Relaxed structures from a DFT study of these cases:
- (cyclopentadienyl)tris(dimethylamido)hafnium adsorbed on a full inhibitor layer of 1,3-dimethylimidazol-2-ylidene (bound by IMe → C5H7N2* + ½ H2; 3.4 per nm²) on bare Cu(111)
- the reaction HfCp(NMe2)3 → C11H22HfN3* + H* (by C-H scission; HfCp(NMe2)3 = (cyclopentadienyl)tris(dimethylamido)hafnium) at a full inhibitor layer of 1,3-dimethylimidazol-2-ylidene (bound by IMe → C5H7N2* + ½ H2; 3.4 per nm²) on bare Cu(111)
- the reaction HfCp(NMe2)3 → Hf(C5H5)(NMe2)2* + NMe2* (HfCp(NMe2)3 = (cyclopentadienyl)tris(dimethylamido)hafnium) at a full inhibitor layer of 1,3-dimethylimidazol-2-ylidene (bound by IMe → C5H7N2* + ½ H2; 3.4 per nm²) on bare Cu(111)
- (cyclopentadienyl)tris(dimethylamido)hafnium adsorbed on a full inhibitor layer of 1,3-dimethylimidazol-2-ylidene (bound by IMe → C5H7N2* + ½ H2; 3.4 per nm²), less one molecule per cell, on bare Cu(111)
- the reaction HfCp(NMe2)3 → C11H22HfN3* + H* (by C-H scission; HfCp(NMe2)3 = (cyclopentadienyl)tris(dimethylamido)hafnium) at a full inhibitor layer of 1,3-dimethylimidazol-2-ylidene (bound by IMe → C5H7N2* + ½ H2; 3.4 per nm²), less one molecule per cell, on bare Cu(111)
- the reaction HfCp(NMe2)3 → Hf(C5H5)(NMe2)2* + NMe2* (HfCp(NMe2)3 = (cyclopentadienyl)tris(dimethylamido)hafnium) at a full inhibitor layer of 1,3-dimethylimidazol-2-ylidene (bound by IMe → C5H7N2* + ½ H2; 3.4 per nm²), less one molecule per cell, on bare Cu(111)

They can include metastable forms and reference structures, such as a clean host or a free molecule. Learned potentials proposed many of the starting structures, and made any amorphous part.

A slab (C36Cu108H58HfN13), relaxed in r2SCAN+rVV10 with the first 54 atoms held:
216
Lattice="13.0813 0 0 -6.5407 11.3288 0 0 0 30" pbc="T T F"
Cu 2.907 0 6
Cu 7.267 0 6
Cu 11.628 0 6
Cu 0.727 1.259 6
Cu 5.087 1.259 6
Cu 9.448 1.259 6
Cu -1.454 2.518 6
Cu 2.907 2.518 6
Cu 7.267 2.518 6
Cu 0.727 3.776 6
Cu 5.087 3.776 6
Cu 9.448 3.776 6
Cu -1.454 5.035 6
Cu 2.907 5.035 6
Cu 7.267 5.035 6
Cu -3.634 6.294 6
Cu 0.727 6.294 6
Cu 5.087 6.294 6
Cu -1.454 7.553 6
Cu 2.907 7.553 6
Cu 7.267 7.553 6
Cu -3.634 8.811 6
Cu 0.727 8.811 6
Cu 5.087 8.811 6
Cu -5.814 10.07 6
Cu -1.453 10.07 6
Cu 2.907 10.07 6
Cu 1.454 0 8.056
Cu 5.814 0 8.056
Cu 10.174 0 8.056
Cu -0.727 1.259 8.056
Cu 3.634 1.259 8.056
Cu 7.994 1.259 8.056
Cu 1.454 2.518 8.056
Cu 5.814 2.518 8.056
Cu 10.174 2.518 8.056
Cu -0.727 3.776 8.056
Cu 3.634 3.776 8.056
Cu 7.994 3.776 8.056
Cu -2.907 5.035 8.056
Cu 1.454 5.035 8.056
Cu 5.814 5.035 8.056
Cu -0.727 6.294 8.056
Cu 3.634 6.294 8.056
Cu 7.994 6.294 8.056
Cu -2.907 7.553 8.056
Cu 1.454 7.553 8.056
Cu 5.814 7.553 8.056
Cu -5.087 8.811 8.056
Cu -0.727 8.811 8.056
Cu 3.634 8.811 8.056
Cu -2.907 10.07 8.056
Cu 1.454 10.07 8.056
Cu 5.814 10.07 8.056
Cu 6.525 8.795 10.049
Cu 13.071 0.01 10.094
Cu 2.134 1.237 10.097
Cu 6.548 1.239 10.076
Cu 10.882 1.241 10.086
Cu 4.359 2.524 10.104
Cu 8.72 2.482 10.095
Cu 2.151 3.766 10.109
Cu 6.506 3.77 10.122
Cu 10.891 3.755 10.074
Cu 0.001 5.004 10.089
Cu 8.704 5.061 10.136
Cu -2.202 6.273 10.1
Cu 2.174 6.277 10.068
Cu 6.533 6.283 10.076
Cu 4.363 7.511 10.107
Cu 0.009 7.567 10.099
Cu -2.187 8.795 10.083
Cu -4.361 10.039 10.072
Cu 0.018 10.058 10.136
Cu 4.317 10.051 10.091
Cu -2.182 11.31 10.06
Cu 0.011 2.499 10.161
Cu 4.375 5.016 10.155
Cu -4.328 7.539 10.154
Cu 2.152 8.828 10.195
Cu 2.177 11.318 10.222
Cu 7.244 10.027 12.031
Cu 2.89 0.003 12.057
Cu 5.056 1.208 12.061
Cu 2.85 2.47 12.066
Cu 7.256 2.54 12.072
Cu 11.6 2.521 12.089
Cu 9.426 3.796 12.072
Cu -1.465 5.009 12.078
Cu 2.891 5.02 12.109
Cu 7.236 5.036 12.129
Cu 0.736 6.274 12.063
Cu -1.457 7.507 12.059
Cu 2.917 7.475 12.08
Cu 7.277 7.583 12.053
Cu 5.096 8.782 12.071
Cu -1.483 10.046 12.07
Cu 5.076 11.295 12.065
Cu 7.222 0.046 12.218
Cu 9.49 1.298 12.249
Cu -3.625 8.873 12.229
Cu 0.691 1.164 12.337
Cu 4.991 3.668 12.32
Cu 0.706 3.771 12.287
Cu 5.149 6.286 12.261
Cu 2.952 9.995 12.329
Cu -3.613 6.296 12.377
Cu 0.667 8.771 12.354
C 6.721 0.263 14.136
H 7.236 5.724 14.117
C 6.156 5.934 14.051
C 9.928 1.377 14.199
H 2.638 7.6 14.244
C -3.267 9.146 14.178
C 0.205 9.083 14.249
H 7.108 9.917 14.212
H 5.775 0.779 14.324
C 0.426 1.256 14.275
H 3.506 1.586 14.253
C 0.581 3.76 14.279
C 4.882 3.825 14.266
C -3.527 6.656 14.311
C 3.228 10.204 14.253
H 9.928 4.04 14.371
H 0.695 6.446 14.429
H -2.256 9.495 14.406
H 10.869 1.86 14.482
H 7.494 0.86 14.625
H 9.123 1.975 14.635
H -0.243 4.393 14.615
H 6.044 6.889 14.576
H -3.945 9.88 14.618
H 1.511 4.176 14.691
N 5.488 4.901 14.833
N 0.102 10.309 14.836
N 9.892 0.081 14.872
N 0.366 2.458 14.908
H -1.013 6.434 14.884
N -3.45 7.885 14.897
H 4.16 7.447 15.132
H 5.608 9.932 15.143
H 8.364 4.03 15.212
C -0.02 6.775 15.188
C 3.154 7.871 15.171
C 6.654 10.238 15.154
N 0.224 0.347 15.284
C 3.684 1.862 15.298
N 4.473 3.076 15.338
C 9.406 4.359 15.279
N 0.017 8.214 15.289
N 3.198 9.309 15.291
N 9.499 5.796 15.377
H 4.213 1.045 15.796
H 2.724 2.023 15.79
H 2.609 7.46 16.019
H 7.173 9.756 15.985
H 9.881 3.905 16.15
C 5.485 4.819 16.206
H 0.245 6.345 16.155
C -0.13 10.202 16.188
C 3.376 11.272 16.242
C 0.12 2.308 16.254
C -3.477 7.79 16.27
C 0.032 0.977 16.494
C 4.84 3.67 16.529
C -0.185 8.88 16.479
C 3.284 9.948 16.51
C -3.568 6.472 16.577
H 5.945 5.569 16.827
H -0.207 11.071 16.818
H 9.988 0.798 16.893
H 0.033 3.157 16.912
H -3.396 8.662 16.896
H 2.501 5.128 17.301
H -0.164 0.425 17.398
H -0.335 8.354 17.407
H 3.232 9.408 17.441
H 4.607 3.237 17.488
H 9.468 5.96 17.525
H 4.201 7.092 17.886
H 2.155 3.036 18.167
C 2.487 5.716 18.207
H 3.039 1.525 18.351
H 7.242 4.092 18.473
C 3.387 6.762 18.513
H 7.023 6.555 18.575
C 2.535 2.332 18.904
C 1.597 5.572 19.3
H 1.672 1.872 19.412
H 0.802 4.845 19.38
C 6.789 4.048 19.475
H 6.266 3.094 19.556
C 6.588 6.417 19.579
N 5.882 5.159 19.701
N 3.429 2.974 19.842
C 3.059 7.261 19.795
H 5.929 7.264 19.777
H 4.577 1.227 20.189
H 7.61 4.05 20.209
Hf 3.911 4.935 20.19
C 1.949 6.525 20.282
H 7.422 6.475 20.296
H 3.568 8.056 20.323
C 3.992 1.977 20.743
H 1.469 6.664 21.239
H 3.202 1.435 21.284
H 4.647 2.441 21.483
N 4.055 4.954 22.226
H 2.078 4.251 22.377
H 6.026 5.618 22.455
C 2.89 4.614 23.015
C 5.15 5.388 23.062
H 2.507 5.472 23.59
H 4.893 6.285 23.647
H 3.115 3.814 23.737
H 5.434 4.608 23.787

A slab (C36Cu108H58HfN13), relaxed in r2SCAN+rVV10 with the first 54 atoms held:
216
Lattice="13.0813 0 0 -6.5407 11.3288 0 0 0 30" pbc="T T F"
Cu 2.907 0 6
Cu 7.267 0 6
Cu 11.628 0 6
Cu 0.727 1.259 6
Cu 5.087 1.259 6
Cu 9.448 1.259 6
Cu -1.454 2.518 6
Cu 2.907 2.518 6
Cu 7.267 2.518 6
Cu 0.727 3.776 6
Cu 5.087 3.776 6
Cu 9.448 3.776 6
Cu -1.454 5.035 6
Cu 2.907 5.035 6
Cu 7.267 5.035 6
Cu -3.634 6.294 6
Cu 0.727 6.294 6
Cu 5.087 6.294 6
Cu -1.454 7.553 6
Cu 2.907 7.553 6
Cu 7.267 7.553 6
Cu -3.634 8.811 6
Cu 0.727 8.811 6
Cu 5.087 8.811 6
Cu -5.814 10.07 6
Cu -1.453 10.07 6
Cu 2.907 10.07 6
Cu 1.454 0 8.056
Cu 5.814 0 8.056
Cu 10.174 0 8.056
Cu -0.727 1.259 8.056
Cu 3.634 1.259 8.056
Cu 7.994 1.259 8.056
Cu 1.454 2.518 8.056
Cu 5.814 2.518 8.056
Cu 10.174 2.518 8.056
Cu -0.727 3.776 8.056
Cu 3.634 3.776 8.056
Cu 7.994 3.776 8.056
Cu -2.907 5.035 8.056
Cu 1.454 5.035 8.056
Cu 5.814 5.035 8.056
Cu -0.727 6.294 8.056
Cu 3.634 6.294 8.056
Cu 7.994 6.294 8.056
Cu -2.907 7.553 8.056
Cu 1.454 7.553 8.056
Cu 5.814 7.553 8.056
Cu -5.087 8.811 8.056
Cu -0.727 8.811 8.056
Cu 3.634 8.811 8.056
Cu -2.907 10.07 8.056
Cu 1.454 10.07 8.056
Cu 5.814 10.07 8.056
Cu 13.072 0.005 10.097
Cu 2.137 1.236 10.09
Cu 6.551 1.242 10.077
Cu 10.882 1.24 10.087
Cu 4.365 2.523 10.102
Cu 8.716 2.489 10.099
Cu 2.147 3.762 10.104
Cu 10.888 3.754 10.073
Cu 0.001 5.002 10.088
Cu 4.363 4.989 10.124
Cu -2.202 6.272 10.094
Cu 2.17 6.278 10.063
Cu 6.54 6.272 10.085
Cu 4.351 7.529 10.071
Cu 0.007 7.566 10.101
Cu -2.183 8.791 10.084
Cu 6.53 8.787 10.052
Cu -4.361 10.037 10.072
Cu 0.018 10.059 10.138
Cu 4.322 10.053 10.09
Cu -2.18 11.309 10.059
Cu 0.01 2.495 10.162
Cu 6.519 3.788 10.153
Cu 8.696 5.066 10.166
Cu -4.327 7.54 10.163
Cu 2.155 8.833 10.192
Cu 2.18 11.32 10.219
Cu 7.242 10.012 12.033
Cu 2.889 0.005 12.05
Cu 5.055 1.222 12.055
Cu 2.85 2.472 12.058
Cu 7.261 2.531 12.076
Cu 11.609 2.51 12.091
Cu 9.436 3.792 12.073
Cu -1.452 4.997 12.071
Cu 2.886 5.019 12.102
Cu 0.736 6.264 12.061
Cu 5.073 6.267 12.096
Cu -1.438 7.505 12.069
Cu 2.91 7.481 12.076
Cu 7.27 7.56 12.079
Cu 5.1 8.755 12.068
Cu -1.482 10.044 12.074
Cu 5.08 11.285 12.067
Cu 7.221 0.035 12.219
Cu -3.625 8.881 12.228
Cu 0.693 1.152 12.329
Cu 9.487 1.304 12.25
Cu 4.982 3.691 12.346
Cu 0.713 3.761 12.29
Cu 7.241 5.067 12.263
Cu 0.688 8.762 12.347
Cu 2.965 10.004 12.322
Cu -3.574 6.317 12.367
C 6.741 0.21 14.144
C -3.13 9.208 14.149
C 9.937 1.406 14.197
H 3.469 1.564 14.22
C 6.755 5.48 14.176
H 7.221 9.892 14.207
C 3.307 10.233 14.233
H 5.748 0.628 14.322
C 0.499 1.231 14.273
C 5.199 3.564 14.291
C 0.729 3.723 14.284
H 6.071 6.334 14.287
C -3.225 6.707 14.27
H 2.763 7.606 14.256
C 0.348 9.04 14.264
H -2.145 9.649 14.342
H 0.943 6.42 14.412
H 10.882 1.895 14.458
H 9.123 4.083 14.54
H 7.447 0.885 14.636
H 1.706 4.079 14.64
H -3.851 9.875 14.627
H 9.135 1.99 14.659
H -0.026 4.401 14.683
H 7.655 5.752 14.724
H -2.207 4.055 14.761
N 9.946 0.106 14.861
N 0.481 2.429 14.915
N 6.144 4.354 14.867
H 4.414 7.554 14.877
N -3.16 7.933 14.866
N 0.237 10.262 14.854
H -0.734 6.367 14.958
C 3.399 7.895 15.098
H 5.705 9.907 15.109
C 6.751 10.21 15.142
C 9.935 4.398 15.202
C 0.263 6.73 15.21
N 0.327 0.317 15.282
C 3.732 1.765 15.265
N 4.808 2.731 15.308
N -3.153 5.836 15.325
N 0.263 8.169 15.315
N 3.36 9.326 15.259
H 4.051 0.829 15.731
H 2.851 2.148 15.782
H 3.029 7.42 16.006
H 7.251 9.721 15.98
C 6.379 3.994 16.173
H 9.804 3.954 16.189
H 0.592 6.3 16.158
C -3.077 7.824 16.235
C 0.094 10.153 16.218
C 3.502 11.285 16.227
C 0.29 2.274 16.271
C 0.192 0.942 16.503
C 5.538 2.965 16.451
C -3.071 6.5 16.529
C 0.111 8.831 16.513
C 3.48 9.955 16.48
H 3.457 5.065 16.625
H 7.094 4.507 16.793
H 5.191 6.525 16.818
H 0.021 11.023 16.849
H 10.117 0.804 16.884
H 0.271 3.117 16.941
H -3.006 8.691 16.868
H 6.901 6.916 16.968
H 0.026 0.386 17.411
H 5.384 2.407 17.358
H 0.029 8.303 17.449
H 3.523 9.407 17.406
H -3.011 5.977 17.47
C 5.921 7.014 17.459
H 5.691 8.093 17.488
C 3.046 5.035 17.625
H 2.955 2.851 18.031
H 2.777 7.188 18.157
C 2.78 3.862 18.367
C 2.683 6.146 18.428
N 5.929 6.434 18.788
H 7.369 2.557 18.857
H 7.984 6.829 19.099
H 5.306 1.252 19.246
H 7.481 4.201 19.508
C 2.255 4.243 19.623
Hf 4.645 5.077 19.636
C 7.006 7.027 19.564
H 6.901 8.123 19.622
C 7.057 3.211 19.689
C 2.195 5.657 19.662
N 5.611 3.278 19.802
C 5.066 1.965 20.055
H 3.981 1.998 20.16
H 1.965 3.577 20.424
H 1.852 6.254 20.493
H 7.513 2.808 20.606
H 7.022 6.634 20.581
H 5.478 1.532 20.979
H 4.235 7.624 21.029
N 4.786 5.67 21.582
C 4.405 7.023 21.928
H 5.362 3.871 22.477
H 3.486 7.057 22.536
H 5.195 7.524 22.508
C 5.054 4.878 22.76
H 4.17 4.797 23.413
H 5.857 5.324 23.367

A slab (C25Cu108H35N10), relaxed in r2SCAN+rVV10 with the first 54 atoms held:
178
Lattice="13.0813 0 0 -6.5407 11.3288 0 0 0 25" pbc="T T F"
Cu 2.907 0 6
Cu 7.267 0 6
Cu 11.628 0 6
Cu 0.727 1.259 6
Cu 5.087 1.259 6
Cu 9.448 1.259 6
Cu -1.454 2.518 6
Cu 2.907 2.518 6
Cu 7.267 2.518 6
Cu 0.727 3.776 6
Cu 5.087 3.776 6
Cu 9.448 3.776 6
Cu -1.454 5.035 6
Cu 2.907 5.035 6
Cu 7.267 5.035 6
Cu -3.634 6.294 6
Cu 0.727 6.294 6
Cu 5.087 6.294 6
Cu -1.454 7.553 6
Cu 2.907 7.553 6
Cu 7.267 7.553 6
Cu -3.634 8.811 6
Cu 0.727 8.811 6
Cu 5.087 8.811 6
Cu -5.814 10.07 6
Cu -1.453 10.07 6
Cu 2.907 10.07 6
Cu 1.454 0 8.056
Cu 5.814 0 8.056
Cu 10.174 0 8.056
Cu -0.727 1.259 8.056
Cu 3.634 1.259 8.056
Cu 7.994 1.259 8.056
Cu 1.454 2.518 8.056
Cu 5.814 2.518 8.056
Cu 10.174 2.518 8.056
Cu -0.727 3.776 8.056
Cu 3.634 3.776 8.056
Cu 7.994 3.776 8.056
Cu -2.907 5.035 8.056
Cu 1.454 5.035 8.056
Cu 5.814 5.035 8.056
Cu -0.727 6.294 8.056
Cu 3.634 6.294 8.056
Cu 7.994 6.294 8.056
Cu -2.907 7.553 8.056
Cu 1.454 7.553 8.056
Cu 5.814 7.553 8.056
Cu -5.087 8.811 8.056
Cu -0.727 8.811 8.056
Cu 3.634 8.811 8.056
Cu -2.907 10.07 8.056
Cu 1.454 10.07 8.056
Cu 5.814 10.07 8.056
Cu 13.071 0.008 10.094
Cu 2.136 1.236 10.092
Cu 6.551 1.243 10.077
Cu 10.882 1.242 10.085
Cu 4.364 2.52 10.102
Cu 8.718 2.484 10.102
Cu 2.147 3.762 10.105
Cu 6.518 3.784 10.148
Cu 10.886 3.756 10.074
Cu -0.001 5.003 10.088
Cu 4.366 4.994 10.13
Cu -2.205 6.27 10.094
Cu 2.17 6.278 10.064
Cu 6.538 6.276 10.08
Cu 4.353 7.523 10.082
Cu 0.009 7.567 10.098
Cu -2.184 8.795 10.081
Cu 6.527 8.791 10.05
Cu -4.361 10.039 10.073
Cu 0.018 10.06 10.137
Cu 4.318 10.053 10.092
Cu -2.18 11.31 10.061
Cu 0.009 2.498 10.161
Cu 8.689 5.065 10.169
Cu -4.325 7.541 10.152
Cu 2.155 8.83 10.198
Cu 2.181 11.315 10.224
Cu 7.243 10.021 12.032
Cu 2.89 0.004 12.055
Cu 5.056 1.211 12.062
Cu 2.847 2.469 12.06
Cu 7.263 2.538 12.078
Cu 11.604 2.517 12.088
Cu 9.426 3.792 12.078
Cu -1.46 5.003 12.074
Cu 2.887 5.017 12.103
Cu 0.736 6.271 12.061
Cu 5.087 6.272 12.124
Cu -1.444 7.508 12.055
Cu 2.912 7.476 12.086
Cu 7.28 7.574 12.057
Cu 5.098 8.765 12.068
Cu -1.48 10.044 12.072
Cu 5.077 11.289 12.063
Cu 7.227 0.043 12.215
Cu -3.621 8.879 12.227
Cu 0.692 1.161 12.327
Cu 9.493 1.289 12.254
Cu 4.985 3.666 12.328
Cu 0.709 3.77 12.29
Cu 7.216 5.07 12.258
Cu 0.684 8.77 12.347
Cu -3.59 6.308 12.359
Cu 2.964 9.985 12.351
C 6.759 0.256 14.139
C 6.498 5.684 14.082
H 5.798 6.538 14.128
C 9.966 1.362 14.196
C -3.164 9.174 14.161
H 7.256 9.904 14.227
H 5.797 0.74 14.33
C 0.473 1.25 14.266
H 3.356 1.692 14.277
C 0.651 3.748 14.284
C 5.095 3.661 14.283
C -3.364 6.678 14.276
H 2.848 7.54 14.314
C 0.295 9.078 14.25
C 3.282 10.186 14.279
H 0.838 6.449 14.417
H -2.162 9.565 14.362
H 10.92 1.831 14.457
H 7.513 0.88 14.624
H 9.179 1.973 14.649
H 8.745 4.093 14.618
H -0.152 4.393 14.647
H 7.382 6.023 14.624
H -3.854 9.876 14.634
H 10.507 3.988 14.684
H 1.597 4.147 14.674
N 0.184 10.302 14.84
N 9.937 0.071 14.881
N 0.435 2.447 14.91
N 5.885 4.608 14.85
H -0.866 6.418 14.883
N -3.269 7.9 14.873
H 5.669 9.936 14.989
C 6.71 10.227 15.117
C 9.626 4.369 15.205
C 0.124 6.767 15.182
H 4.364 7.493 15.228
C 3.335 7.861 15.241
N 0.29 0.333 15.271
C 3.69 1.838 15.309
N 9.705 5.806 15.331
N 0.145 8.206 15.293
N 3.307 9.302 15.329
N 4.621 2.946 15.35
H 4.168 0.916 15.652
H 2.827 2.055 15.94
H 7.131 9.733 15.995
H 0.399 6.331 16.144
H 2.806 7.437 16.096
H 9.563 3.929 16.2
C 5.921 4.487 16.22
C -3.241 7.789 16.245
C -0.02 10.19 16.196
C 0.22 2.285 16.261
C 3.474 11.281 16.251
C 0.127 0.953 16.49
C 5.129 3.432 16.537
C -3.31 6.466 16.538
C -0.048 8.867 16.486
C 3.425 9.959 16.535
H 6.491 5.162 16.836
H -0.104 11.058 16.827
H 10.097 0.816 16.888
H 0.164 3.127 16.93
H -3.15 8.653 16.879
H -0.054 0.395 17.393
H -0.187 8.341 17.415
H 4.882 2.987 17.486
H -3.317 5.943 17.479
H 3.442 9.429 17.473

A slab (C36Cu108H58HfN13), relaxed in r2SCAN+rVV10 with the first 54 atoms held:
216
Lattice="13.0813 0 0 -6.5407 11.3288 0 0 0 30" pbc="T T F"
Cu 2.907 0 6
Cu 7.267 0 6
Cu 11.628 0 6
Cu 0.727 1.259 6
Cu 5.087 1.259 6
Cu 9.448 1.259 6
Cu -1.454 2.518 6
Cu 2.907 2.518 6
Cu 7.267 2.518 6
Cu 0.727 3.776 6
Cu 5.087 3.776 6
Cu 9.448 3.776 6
Cu -1.454 5.035 6
Cu 2.907 5.035 6
Cu 7.267 5.035 6
Cu -3.634 6.294 6
Cu 0.727 6.294 6
Cu 5.087 6.294 6
Cu -1.454 7.553 6
Cu 2.907 7.553 6
Cu 7.267 7.553 6
Cu -3.634 8.811 6
Cu 0.727 8.811 6
Cu 5.087 8.811 6
Cu -5.814 10.07 6
Cu -1.453 10.07 6
Cu 2.907 10.07 6
Cu 1.454 0 8.056
Cu 5.814 0 8.056
Cu 10.174 0 8.056
Cu -0.727 1.259 8.056
Cu 3.634 1.259 8.056
Cu 7.994 1.259 8.056
Cu 1.454 2.518 8.056
Cu 5.814 2.518 8.056
Cu 10.174 2.518 8.056
Cu -0.727 3.776 8.056
Cu 3.634 3.776 8.056
Cu 7.994 3.776 8.056
Cu -2.907 5.035 8.056
Cu 1.454 5.035 8.056
Cu 5.814 5.035 8.056
Cu -0.727 6.294 8.056
Cu 3.634 6.294 8.056
Cu 7.994 6.294 8.056
Cu -2.907 7.553 8.056
Cu 1.454 7.553 8.056
Cu 5.814 7.553 8.056
Cu -5.087 8.811 8.056
Cu -0.727 8.811 8.056
Cu 3.634 8.811 8.056
Cu -2.907 10.07 8.056
Cu 1.454 10.07 8.056
Cu 5.814 10.07 8.056
Cu 6.531 3.763 10.049
Cu 0.005 0.007 10.096
Cu 10.89 1.234 10.078
Cu 6.546 1.254 10.086
Cu 0.017 2.498 10.133
Cu 4.335 2.51 10.129
Cu 8.71 2.484 10.09
Cu 10.905 3.755 10.062
Cu 0.011 5.008 10.07
Cu 4.355 5.007 10.093
Cu 8.712 5.054 10.126
Cu -2.201 6.273 10.103
Cu 2.185 6.262 10.077
Cu 6.536 6.266 10.096
Cu 4.34 7.537 10.069
Cu 0.005 7.572 10.096
Cu -2.192 8.795 10.082
Cu 6.534 8.79 10.059
Cu -4.361 10.036 10.075
Cu 0.009 10.063 10.131
Cu 4.323 10.051 10.099
Cu -2.189 11.319 10.068
Cu 2.148 1.282 10.181
Cu 2.171 3.758 10.212
Cu -4.34 7.535 10.169
Cu 2.14 8.84 10.189
Cu 2.172 11.315 10.207
Cu 9.467 3.777 12.04
Cu 0.734 6.29 12.033
Cu 7.257 10.003 12.042
Cu 5.071 1.203 12.089
Cu 11.607 2.499 12.065
Cu 7.267 2.558 12.111
Cu 5.125 3.754 12.14
Cu -1.456 5.017 12.075
Cu 5.094 6.311 12.096
Cu -1.463 7.506 12.064
Cu 2.898 7.541 12.065
Cu 7.249 7.514 12.127
Cu 5.106 8.768 12.085
Cu -1.494 10.038 12.067
Cu -3.657 11.294 12.057
Cu 5.081 11.28 12.069
Cu 7.214 0.05 12.208
Cu 9.48 1.298 12.204
Cu 0.673 3.783 12.234
Cu 7.251 5.022 12.163
Cu 2.956 5.056 12.193
Cu -3.63 8.815 12.233
Cu 0.667 1.175 12.336
Cu 2.955 10.026 12.341
Cu 2.952 2.451 12.351
Cu 9.448 6.244 12.381
Cu 0.659 8.794 12.363
H 6.558 3.752 13.136
C 6.628 0.321 14.111
C 3.405 5.171 14.121
C 0.192 1.374 14.238
C 9.787 1.454 14.161
C 0.165 3.881 14.165
H 9.844 3.916 14.244
C -3.261 8.967 14.182
H 7.045 10.08 14.235
H 2.805 0.134 14.317
H 5.661 0.806 14.304
C 3.248 2.687 14.281
C -3.378 6.487 14.313
H 0.501 6.567 14.251
C 0.225 9.144 14.264
C 3.208 10.298 14.265
H -0.765 4.415 14.397
H 4.349 5.666 14.38
H 2.69 7.694 14.355
H -2.347 9.507 14.435
H 10.706 1.967 14.452
H 7.374 0.961 14.587
H 8.952 2.035 14.557
H 0.975 4.433 14.645
H 2.6 5.766 14.553
H -4.094 9.518 14.614
N 0.076 2.589 14.841
N 3.392 3.912 14.842
H 6.62 5.858 14.843
N 0.081 10.376 14.834
N 9.784 0.184 14.864
N -3.209 7.702 14.891
H 4.365 7.702 14.918
C 3.345 8.002 15.175
H 5.573 9.967 15.199
C 6.58 10.377 15.181
C 3.159 0.417 15.312
N 0.014 0.489 15.269
C 9.6 4.206 15.27
C 0.174 6.85 15.257
N 0.132 8.289 15.329
N 3.246 9.425 15.317
N 3.232 1.848 15.361
N 9.787 5.623 15.368
H -0.814 6.427 15.434
H 8.557 3.944 15.469
H -2.403 11.299 15.486
H 6.052 4.292 15.685
C 6.362 5.325 15.756
H 10.269 3.688 15.96
H 0.875 6.456 15.998
H 7.342 7.576 15.98
H 7.157 9.974 16.016
H 2.46 0.058 16.068
H 3.038 7.521 16.105
C 9.821 0.078 16.237
C -0.142 2.465 16.193
C 3.45 3.847 16.216
C -0.072 10.284 16.2
C -3.036 7.604 16.253
C -0.184 1.139 16.467
C 3.348 2.538 16.545
C -0.043 8.968 16.515
C 3.293 10.083 16.526
C -3.089 6.285 16.557
H 6.998 2.588 16.814
H -0.224 3.327 16.834
H 3.581 4.724 16.825
H 5.782 7.888 16.755
H -0.154 11.161 16.821
H 9.826 0.945 16.875
C 6.734 7.353 16.862
H -2.875 8.473 16.867
N 6.498 5.909 16.953
H -0.348 0.603 17.387
H 3.303 2.039 17.498
H -2.982 5.76 17.491
H -0.118 8.457 17.46
H 3.297 9.556 17.465
H 7.244 7.722 17.75
C 7.095 2.77 17.875
H 9.119 3.688 18.042
H 2.823 6.223 18.186
H 4.358 7.086 18.417
C 8.21 3.362 18.525
H 5.169 2.013 18.676
C 6.133 2.459 18.861
Hf 6.318 5.003 18.867
C 3.655 6.394 18.891
H 2.531 4.015 19.175
N 4.31 5.154 19.265
H 8.952 6.268 19.322
H 3.226 6.906 19.768
C 7.926 3.417 19.913
C 3.352 4.257 19.871
H -4.516 7.903 19.861
C 6.639 2.86 20.12
N 7.008 6.486 20.087
C 8.411 6.835 20.084
H 3.824 3.322 20.174
H 8.572 3.819 20.679
H 2.889 4.706 20.763
H 6.36 8.287 20.981
H 6.136 2.765 21.072
H 8.888 6.636 21.058
H 5.248 6.912 21.141
C 6.3 7.198 21.129
H 6.723 6.986 22.124
